Relaxed structures from a DFT study of a free-standing 0.48 nm diameter [2-1-10] nanowire of TaSi2 (P6222); 6 atoms per repeat

They can include metastable forms, forms that only their symmetry keeps from distorting, and reference structures, such as a clean host or a free molecule. Many lattices were held, and may come from another functional.

A wire (4 Si and 2 Ta atoms), relaxed in PBEsol:
6
Lattice="4.7827 0 0 0 14.6 0 0 -7.3 12.644" pbc="T F F"
Ta 0.563 3.672 5.224
Si 3.054 2.442 5.273
Si 3.06 4.908 5.335
Si 1.739 2.396 7.314
Ta 4.231 3.621 7.42
Si 1.733 4.861 7.365

A wire (4 Si and 2 Ta atoms), relaxed in PBEsol:
6
Lattice="4.7827 0 0 0 14.6 0 0 -7.3 12.644" pbc="T F F"
Si 3.588 2.501 4.91
Si 3.586 4.799 4.91
Ta 1.196 3.65 5.342
Ta 3.587 3.65 7.302
Si 1.195 2.501 7.734
Si 1.196 4.799 7.734

A wire (4 Si and 2 Ta atoms), relaxed in r2SCAN:
6
Lattice="4.7827 0 0 0 14.6 0 0 -7.3 12.644" pbc="T F F"
Ta 0.561 3.674 5.223
Si 3.049 2.448 5.269
Si 3.052 4.901 5.328
Si 1.744 2.4 7.319
Ta 4.232 3.623 7.421
Si 1.742 4.854 7.373
